YAgSe2 (C2/m)

This crystal was modelled from YCuSe2 (C2/m; itself a constructed crystal) by replacing Cu by Ag.

We optimised the atoms and lattice with plane-wave r2SCAN in our DFT code, keeping the symmetry. We then ran G0W0@r2SCAN (VASP) on the result. For comparison we relaxed it with PBEsol (our DFT code).

Computing times, on virtual CPUs of a shared AMD EPYC server
Method | k-points | One run
r2SCAN (our DFT code) | 7×4×7 | 80 s on 1 CPU
PBEsol (our DFT code) | 7×4×7 | 48 s on 1 CPU
r2SCAN+D3(BJ)-ATM (our DFT code) | 7×4×7 | 48 s on 1 CPU
DD-r2SCANH (our DFT code) | 4×3×4 | 74 s on 2 CPUs
HSE06 (VASP) | 4×3×4 | not given
G0W0@r2SCAN (VASP) | 4×2×4 | not given
evGW@r2SCAN (VASP) | 3×2×3 | not given
One run is the wall time to compute the 8-atom cell from scratch, at fixed geometry with those k-points, plus any analysis of its bands, orbitals and charges, which differs between methods. One run of DD-r2SCANH (our DFT code) leaves out the run for its permittivity.

The G0W0@r2SCAN gap is rough, as its basis and k-mesh aren't fully converged.

Band gap (eV): r2SCAN gives 2.14, G0W0@r2SCAN gives 2.87, PBEsol gives 1.45
Formation energy (eV/atom): r2SCAN gives −1.429, PBEsol gives −1.211
Volume per atom (Å³): r2SCAN gives 26.24, PBEsol gives 24.81
Mean static permittivity: r2SCAN gives 13.5, PBEsol gives 15.3
Bulk modulus (GPa): PBEsol gives 47
Harmonic-mean electron mass (m_e): PBEsol gives 0.935

In r2SCAN the valence edge is mainly Se p; the conduction edge is mainly Y d. evGW@r2SCAN tends to overestimate gaps. The self-consistent evGW@r2SCAN in the program VASP gives a band gap of 3.12 eV.

At 0 K, r2SCAN finds no imaginary vibration at the zone centre.

data_YAgSe2
_symmetry_space_group_name_H-M 'C2/m'
_symmetry_Int_Tables_number 12
_cell_length_a 15.577
_cell_length_b 4.19
_cell_length_c 7.218
_cell_angle_alpha 90
_cell_angle_beta 116.96
_cell_angle_gamma 90
loop_
_atom_site_label
_atom_site_fract_x
_atom_site_fract_y
_atom_site_fract_z
Ag1 0.05 0 0.731
Se1 0.1388 0 0.4702
Se2 0.3638 0 0.0204
Y1 0.254 0 0.2494

Y has 6 Se at 2.87 to 2.89 Å.